Relaxed structures: TaB2 on CdSe(10-10)

The contact is strained to fit the semiconductor's face, in one or more orientations, and the learned potential PET-MAD chose the terminations. DFT then relaxed each cell, with the semiconductor's middle held.

A periodic cell with two interfaces (B88Cd36Se43Ta53), relaxed in r2SCAN:
220
Lattice="4.3461 7.0889 0 -8.6922 7.0889 0 -1.2685 4.9453 38.5685" pbc="T T T"
Se 0 0.879 0.627
Cd 0 3.544 0.627
Se -4.346 7.968 0.627
Se 0 7.968 0.627
Cd -4.346 10.633 0.627
Cd 0 10.633 0.627
Se -4.346 4.424 3.136
Se 0 4.424 3.136
Cd -4.346 7.089 3.136
Cd 0 7.089 3.136
Se -4.346 11.513 3.136
Cd -4.346 14.177 3.136
Cd -2.173 3.544 4.391
Se -6.519 7.968 4.391
Se -2.173 7.968 4.391
Se 2.173 7.968 4.391
Cd -6.519 10.633 4.391
Cd -2.173 10.633 4.391
Cd -2.318 7.022 6.829
Se -2.298 4.372 6.927
Cd -6.396 7.017 6.896
Cd 2.115 7.104 6.902
Se -6.401 11.543 6.928
Se -2.179 11.453 6.952
Se -8.656 8.139 7.742
Cd 0.008 3.694 7.937
Se -0.13 7.917 8.015
Cd -4.304 10.316 8.045
Se -4.325 7.745 8.325
Cd -0.073 10.61 8.414
Cd -4.394 15.209 10.29
Cd -0.675 7.078 10.421
Se -0.218 4.012 10.794
Se -4.061 4.814 10.805
Se -5.921 9.651 10.82
Se -2.408 9.985 10.818
Se -6.307 12.92 10.849
Se -2.714 13.227 10.821
Se 1.648 8.999 10.913
Cd -3.701 7.296 11.342
Ta -7.004 11.172 12.641
Ta -0.748 2.226 12.748
Ta -6.578 7.929 12.713
Ta -1.809 11.729 12.675
Ta -1.129 5.406 12.777
Ta 1.311 7.279 12.783
Ta -1.503 8.555 12.814
Ta -4.212 9.822 12.776
Ta -4.587 13.137 12.761
Ta 0.897 10.476 12.864
B -5.495 6.455 14.199
B -1.743 3.671 14.321
B -0.028 3.874 14.269
B -2.817 5.186 14.264
B 0.615 5.572 14.284
B -2.185 6.875 14.263
B -0.434 7.054 14.312
B -4.886 8.151 14.264
B -3.186 8.361 14.296
B 0.236 8.779 14.344
B 1.955 8.977 14.341
B -7.651 9.426 14.259
B -5.958 9.672 14.296
B -2.505 10.086 14.331
B -0.801 10.282 14.34
B -5.267 11.381 14.253
B -3.559 11.608 14.262
B -0.153 12.071 14.271
B -6.349 12.856 14.288
B -2.858 13.29 14.29
B -5.669 14.582 14.282
B -3.958 14.822 14.254
Ta 1.296 7.267 15.946
Ta -6.607 7.947 15.931
Ta 3.671 9.219 15.928
Ta -4.238 9.899 15.94
Ta -7.001 11.162 15.921
Ta -1.86 11.799 15.949
Ta -4.622 13.099 15.921
Ta -1.079 5.359 15.953
Ta -3.844 6.666 15.961
Ta -1.461 8.578 15.978
Ta 0.912 10.514 15.96
B -1.723 3.639 17.591
B -0.023 3.857 17.569
B -2.787 5.136 17.592
B 0.641 5.577 17.584
B -5.562 6.446 17.576
B -2.122 6.863 17.584
B -0.416 7.079 17.587
B -4.894 8.166 17.576
B -3.189 8.374 17.59
B 0.255 8.803 17.585
B 1.956 9.009 17.588
B -7.654 9.437 17.573
B -5.954 9.658 17.576
B -2.518 10.09 17.581
B -0.813 10.296 17.592
B -5.282 11.385 17.562
B -3.579 11.592 17.571
B -0.148 12.018 17.579
B -6.345 12.879 17.573
B -2.912 13.315 17.574
B -5.674 14.601 17.578
B -3.968 14.809 17.572
Ta -1.074 5.359 19.23
Ta -3.844 6.653 19.217
Ta 1.294 7.302 19.233
Ta -1.465 8.576 19.231
Ta -4.239 9.882 19.223
Ta 0.9 10.509 19.244
Ta -6.993 11.164 19.22
Ta -1.861 11.8 19.216
Ta -4.631 13.099 19.224
Ta -5.015 16.315 19.224
Ta -6.609 7.947 19.251
B -1.725 3.648 20.885
B -0.024 3.864 20.868
B -2.79 5.151 20.884
B 0.644 5.577 20.884
B -2.13 6.867 20.877
B -0.421 7.078 20.866
B -4.89 8.151 20.877
B -3.188 8.371 20.872
B 0.247 8.809 20.881
B 1.96 9.018 20.881
B -7.657 9.45 20.882
B -5.953 9.663 20.878
B -2.519 10.09 20.878
B -0.818 10.305 20.88
B -5.282 11.388 20.869
B -3.579 11.588 20.874
B -0.147 12.023 20.877
B -6.345 12.881 20.874
B -2.915 13.303 20.876
B -1.209 13.514 20.884
B -5.676 14.602 20.875
B -3.978 14.813 20.886
Ta -1.071 5.378 22.514
Ta -3.836 6.647 22.522
Ta 1.292 7.325 22.499
Ta -6.605 7.924 22.51
Ta -1.468 8.576 22.511
Ta -4.237 9.864 22.489
Ta 0.897 10.516 22.515
Ta -7 11.165 22.511
Ta -1.865 11.811 22.509
Ta -4.635 13.089 22.508
Ta -5.018 16.343 22.521
B 0.647 5.591 24.15
B -5.28 11.348 24.15
B -3.584 11.582 24.106
B -6.332 12.904 24.137
B -5.657 14.626 24.14
B -2.802 5.148 24.179
B -2.133 6.875 24.185
B -0.418 7.1 24.152
B -4.941 8.132 24.202
B -3.214 8.371 24.165
B 0.262 8.803 24.178
B 1.968 9.017 24.168
B -7.637 9.406 24.211
B -5.951 9.604 24.211
B -2.528 10.047 24.166
B -0.827 10.284 24.154
B 2.613 10.758 24.158
B -8.708 10.966 24.154
B -0.152 12.048 24.16
B -2.907 13.323 24.223
B -1.219 13.53 24.228
B -3.918 14.813 24.233
Ta -7.012 11.184 25.623
Ta -1.07 5.373 25.718
Ta 1.344 7.257 25.711
Ta -1.455 8.54 25.652
Ta -4.242 9.864 25.709
Ta 0.893 10.557 25.716
Ta -1.9 11.728 25.667
Ta -4.616 13.083 25.676
Ta -5.028 16.355 25.691
Ta -3.867 6.7 25.761
Se -5.194 8.158 27.476
Se 2.633 10.744 27.579
Se -3.681 11.644 27.608
Se -0.216 12.053 27.6
Se -7.916 12.643 27.617
Se -5.406 14.611 27.574
Cd -7.501 9.419 27.881
Cd 0.152 8.714 28.027
Cd -2.624 8.411 28.22
Cd 0.757 11.836 30.382
Cd -3.475 11.891 30.385
Cd -7.812 12.122 30.442
Se 0.897 9.209 30.509
Se -7.708 9.472 30.506
Se -3.364 9.268 30.619
Se -1.393 5.72 31.582
Se -5.588 12.929 31.62
Se -1.336 12.877 31.616
Cd -5.594 8.437 31.689
Cd -5.518 15.59 31.657
Cd -1.225 8.351 31.789
Cd -1.268 4.945 34.177
Se -5.615 9.369 34.177
Se -1.269 9.369 34.177
Cd -5.615 12.034 34.177
Cd -1.268 12.034 34.177
Se -5.615 16.458 34.177
Cd -3.442 8.489 35.432
Cd 0.905 8.489 35.432
Se -7.788 12.914 35.432
Se -3.442 12.914 35.432
Se 0.905 12.914 35.432
Cd -3.442 15.578 35.432
Se -3.442 9.369 37.941
Se 0.905 9.369 37.941
Cd -7.788 12.034 37.941
Cd -3.442 12.034 37.941
Cd 0.905 12.034 37.941
Se -3.442 16.458 37.941

A periodic cell with two interfaces (B56Cd25Se29Ta35), relaxed in r2SCAN:
145
Lattice="4.3461 7.0889 0 -4.3461 7.0889 0 -2.9106 1.1617 39.5388" pbc="T T T"
Se 0 0.879 0.627
Cd 0 3.544 0.627
Se 0 7.968 0.627
Cd 0 10.633 0.627
Se 0 4.424 3.136
Cd -4.346 7.089 3.136
Cd 0 7.088 3.136
Se 0 11.513 3.136
Cd -2.173 3.544 4.391
Se -2.173 7.968 4.391
Se 2.173 7.968 4.391
Cd -2.173 10.633 4.391
Se -2.133 4.396 6.886
Cd -2.114 7.047 6.876
Se -2.18 11.563 6.858
Cd 2.102 7.125 6.952
Cd 0.051 3.333 7.838
Se -4.299 7.845 8.217
Se -0.058 8.057 8.152
Cd -0.013 10.807 8.252
Cd -0.475 8.409 10.749
Cd -3.786 7.295 10.77
Cd 0.05 11.434 10.827
Se -1.257 5.418 11.245
Se -3.049 10.282 11.242
Se -1.889 2.276 11.277
Se 1.92 6.295 11.281
Ta -0.6 3.612 13.063
Ta 0.044 6.637 13.142
Ta -3.018 5.67 13.166
Ta 3.089 7.648 13.153
Ta -2.438 8.694 13.175
Ta 0.687 9.674 13.191
Ta -1.83 11.697 13.151
B 0.698 4.963 14.639
B -1.207 5.297 14.649
B -3.697 7.333 14.64
B -0.595 8.337 14.641
B -4.27 9.01 14.644
B 0.042 11.381 14.634
B -1.826 2.269 14.661
B -2.428 3.95 14.662
B 1.897 6.306 14.673
B -1.795 6.978 14.673
B 1.326 7.998 14.669
B -1.175 10.007 14.67
B -3.074 10.36 14.652
B -0.548 13.053 14.659
Ta -1.163 0.582 16.285
Ta -0.568 3.61 16.265
Ta -3.059 5.625 16.291
Ta 0.056 6.642 16.264
Ta -2.453 8.663 16.29
Ta 0.665 9.691 16.276
Ta -1.81 11.709 16.279
B -1.824 2.262 17.894
B -2.425 3.94 17.902
B 0.688 4.957 17.885
B -1.207 5.3 17.892
B 1.9 6.315 17.893
B -1.8 6.977 17.904
B -3.684 7.325 17.894
B 1.309 7.986 17.894
B -0.586 8.334 17.891
B -4.278 9.009 17.887
B -1.173 10.013 17.904
B -3.063 10.368 17.892
B 0.041 11.374 17.901
B -0.558 13.057 17.896
Ta -0.571 3.602 19.502
Ta -3.058 5.635 19.517
Ta 0.054 6.648 19.516
Ta -5.54 7.665 19.517
Ta -2.436 8.67 19.516
Ta 0.675 9.685 19.527
Ta -1.809 11.709 19.511
B -1.821 2.263 21.132
B -2.423 3.938 21.125
B 0.681 4.951 21.128
B -1.205 5.298 21.133
B 1.902 6.312 21.126
B -1.802 6.974 21.132
B -3.685 7.328 21.127
B 1.308 7.99 21.125
B -0.588 8.339 21.13
B -4.279 9.005 21.129
B -1.177 10.02 21.129
B -3.066 10.368 21.125
B 0.04 11.378 21.133
B -0.559 13.059 21.127
Ta -0.565 3.594 22.744
Ta -3.051 5.628 22.737
Ta 0.036 6.647 22.742
Ta -5.559 7.651 22.74
Ta -2.43 8.683 22.735
Ta 0.676 9.682 22.738
Ta -1.795 11.724 22.756
B -2.432 3.921 24.343
B -3.697 7.331 24.305
B -1.815 2.233 24.378
B 0.696 4.956 24.353
B -1.23 5.286 24.364
B -4.902 5.961 24.394
B -1.787 6.983 24.368
B 1.304 8.001 24.36
B -0.598 8.338 24.366
B -4.295 9.007 24.393
B -1.15 10.024 24.351
B -3.06 10.358 24.37
B 0.053 11.389 24.386
B -2.448 13.415 24.383
Ta -0.613 3.655 25.846
Ta -3.039 5.681 25.839
Ta 0.108 6.645 25.848
Ta -2.433 8.658 25.828
Ta -5.498 7.63 25.901
Ta -1.851 11.659 25.893
Ta 0.687 9.669 25.955
Se -2.482 4.056 27.729
Se 1.393 7.929 27.739
Se -1.197 9.841 27.744
Se -3.725 11.999 27.72
Se -3.593 7.468 27.768
Cd -0.96 12.562 28.571
Cd -4.871 10.08 29.418
Se -0.764 5.536 31.233
Se -5.124 5.567 31.214
Cd -5.054 8.219 31.301
Cd -0.722 7.995 31.96
Cd -2.892 4.757 32.588
Cd -2.977 11.853 32.597
Se -2.875 2.072 32.667
Se -2.907 9.166 32.692
Se -2.911 5.586 35.148
Cd -2.911 8.25 35.148
Cd 1.436 8.25 35.148
Se -2.911 12.674 35.148
Cd -0.738 4.706 36.402
Se -5.084 9.13 36.402
Se -0.737 9.13 36.402
Cd -0.737 11.795 36.402
Se -5.084 5.586 38.912
Se -0.737 5.586 38.912
Cd -5.084 8.25 38.912
Cd -0.737 8.25 38.912
